Relaxed surfaces of NiTi3O8 (Cmmm)

Miller indices refer to the conventional cell with roughly a = 6.4 Å, b = 6.4 Å, c = 5.9 Å. A slab's termination, or an adsorbate's site, needn't be the most stable one. Unless it was free, the lattice is the bulk crystal's, which may come from another functional.

A (100) slab (3 Ni, 24 O and 9 Ti atoms), relaxed in r2SCAN+U:
36
Lattice="5.8818 0 0 0 6.415 0 0 0 23.667" pbc="T T F"
O 2.938 0.004 7.438
O 5.879 6.411 7.444
Ti 4.432 0.01 8.55
O 1.441 2.013 8.488
O 4.453 2.032 8.531
O 1.423 4.381 8.538
O 4.431 4.4 8.493
Ti 1.445 6.403 8.542
Ni 5.878 3.206 8.716
Ti 2.937 3.207 8.778
O 2.94 6.414 9.933
O 5.876 0.003 9.965
O 5.876 3.199 10.536
O 2.934 3.207 10.605
Ti 2.928 0.036 11.841
Ni 5.875 0.005 11.841
O 1.401 1.263 11.845
O 4.463 1.273 11.848
Ti 1.411 3.227 11.845
Ti 4.441 3.235 11.849
O 1.409 5.151 11.838
O 4.477 5.157 11.839
O 2.932 3.209 13.089
O 5.878 3.209 13.155
O 2.939 6.406 13.749
O 5.878 6.408 13.72
Ti 2.939 3.2 14.916
Ni 5.879 3.205 14.977
Ti 4.43 0.006 15.136
Ti 1.443 6.4 15.137
O 1.443 2.011 15.198
O 4.45 2.029 15.156
O 1.42 4.376 15.169
O 4.434 4.396 15.202
O 5.878 0.001 16.239
O 2.936 6.408 16.243

A (100) slab with H added as an adsorbate (1 H, 3 Ni, 24 O and 9 Ti atoms, net moment 1 μB), relaxed in r2SCAN+U with the first 12 atoms held:
37
Lattice="5.8818 0 0 0 6.415 0 0 0 23.667" pbc="T T F"
O 2.936 0.001 6.061
O 5.877 0.001 6.158
Ti 1.5 0.002 7.168
Ti 4.373 0.002 7.167
O 1.447 2.003 7.317
O 4.424 2.003 7.312
O 1.449 4.416 7.314
O 4.426 4.417 7.319
Ni 5.877 3.21 7.435
Ti 2.936 3.21 7.646
O 2.936 0.002 8.614
O 5.877 0.002 8.794
O 5.88 3.252 9.419
O 2.931 3.228 9.453
Ti 2.934 0.035 10.538
O 1.414 1.266 10.616
O 4.453 1.272 10.591
Ni 5.879 0.034 10.68
Ti 1.368 3.233 10.675
Ti 4.492 3.241 10.671
O 1.428 5.192 10.675
O 4.463 5.2 10.678
O 2.943 3.205 11.952
O 5.862 3.18 11.959
O 5.873 0.113 12.519
O 2.958 0.087 12.556
Ti 2.847 3.412 13.718
Ni 0.031 3.29 13.924
O 1.415 4.523 13.934
Ti 4.397 6.357 13.864
Ti 1.463 0.152 13.973
O 4.439 4.432 14.031
O 1.503 2.139 14.154
O 4.442 2.085 14.294
O 2.955 0.047 15.05
O 5.866 0.08 15.019
H 4.503 1.897 15.246

A (100) slab with H added as an adsorbate (1 H, 3 Ni, 24 O and 9 Ti atoms, net moment 3 μB), relaxed in r2SCAN+U with the first 12 atoms held:
37
Lattice="5.8818 0 0 0 6.415 0 0 0 23.667" pbc="T T F"
O 2.936 0.001 6.061
O 5.877 0.001 6.158
Ti 1.5 0.002 7.168
Ti 4.373 0.002 7.167
O 1.447 2.003 7.317
O 4.424 2.003 7.312
O 1.449 4.416 7.314
O 4.426 4.417 7.319
Ni 5.877 3.21 7.435
Ti 2.936 3.21 7.646
O 2.936 0.002 8.614
O 5.877 0.002 8.794
O 2.936 3.216 9.435
O 5.877 3.216 9.41
Ti 2.936 0.003 10.53
O 1.415 1.238 10.632
O 4.442 1.248 10.627
O 1.425 5.182 10.639
O 4.461 5.192 10.644
Ni 5.877 0.011 10.65
Ti 1.374 3.211 10.678
Ti 4.498 3.218 10.679
O 2.936 3.21 11.905
O 5.877 3.204 11.94
O 5.876 0.037 12.521
O 2.936 0.008 12.618
Ti 2.935 3.244 13.716
Ti 1.407 0.021 13.875
Ti 4.458 0.027 13.882
Ni 5.877 3.226 13.924
O 1.459 4.43 14.038
O 4.416 4.439 14.001
O 1.469 2.022 14.051
O 4.402 2.034 14.093
O 5.876 0.02 15.029
O 2.936 6.41 15.193
H 2.939 0.547 15.976

A (100) slab with H added as an adsorbate (1 H, 3 Ni, 24 O and 9 Ti atoms, net moment 3 μB), relaxed in r2SCAN+U with the first 12 atoms held:
37
Lattice="5.8818 0 0 0 6.415 0 0 0 23.667" pbc="T T F"
O 2.936 0.001 6.061
O 5.877 0.001 6.158
Ti 1.5 0.002 7.168
Ti 4.373 0.002 7.167
O 1.447 2.003 7.317
O 4.424 2.003 7.312
O 1.449 4.416 7.314
O 4.426 4.417 7.319
Ni 5.877 3.21 7.435
Ti 2.936 3.21 7.646
O 2.936 0.002 8.614
O 5.877 0.002 8.794
O 2.936 3.216 9.443
O 5.878 3.226 9.42
Ti 2.936 0.015 10.491
O 1.42 1.245 10.633
O 4.453 1.246 10.633
Ni 5.877 0.01 10.687
Ti 1.375 3.22 10.691
Ti 4.497 3.216 10.688
O 1.427 5.188 10.665
O 4.446 5.188 10.661
O 2.937 3.193 11.943
O 5.877 3.205 11.948
O 5.877 0.037 12.548
O 2.938 0.053 12.577
Ti 2.938 3.213 13.754
Ti 1.531 0.01 13.887
Ti 4.346 0.01 13.884
Ni 5.878 3.245 13.918
O 1.457 4.45 14.036
O 4.416 4.449 14.039
O 1.445 2.034 14.118
O 4.431 2.032 14.115
O 2.937 0.032 15.059
O 5.878 0.009 15.19
H 5.881 0.787 15.757

A (100) slab (3 Ni, 24 O and 9 Ti atoms, net moment 4 μB), relaxed in r2SCAN+U with the first 12 atoms held:
36
Lattice="5.8818 0 0 0 6.415 0 0 0 23.667" pbc="T T F"
O 2.936 0.001 6.061
O 5.877 0.001 6.158
Ti 1.5 0.002 7.168
Ti 4.373 0.002 7.167
O 1.447 2.003 7.317
O 4.424 2.003 7.312
O 1.449 4.416 7.314
O 4.426 4.417 7.319
Ni 5.877 3.21 7.435
Ti 2.936 3.21 7.646
O 2.936 0.002 8.614
O 5.877 0.002 8.794
O 5.877 3.213 9.429
O 2.937 3.21 9.453
Ti 2.936 0.005 10.493
O 1.421 1.243 10.641
O 4.451 1.242 10.641
O 1.424 5.179 10.645
O 4.45 5.178 10.645
Ni 5.877 0.003 10.68
Ti 1.375 3.211 10.697
Ti 4.498 3.212 10.696
O 2.937 3.206 11.982
O 5.877 3.209 11.962
O 2.937 0.007 12.549
O 5.877 0.006 12.522
Ti 2.937 3.209 13.789
Ti 1.531 0.005 13.869
Ti 4.345 0.004 13.868
Ni 5.878 3.212 13.939
O 1.435 1.999 14.103
O 4.44 1.999 14.102
O 1.436 4.425 14.098
O 4.438 4.424 14.099
O 2.937 0.007 15.029
O 5.878 0.004 15.114
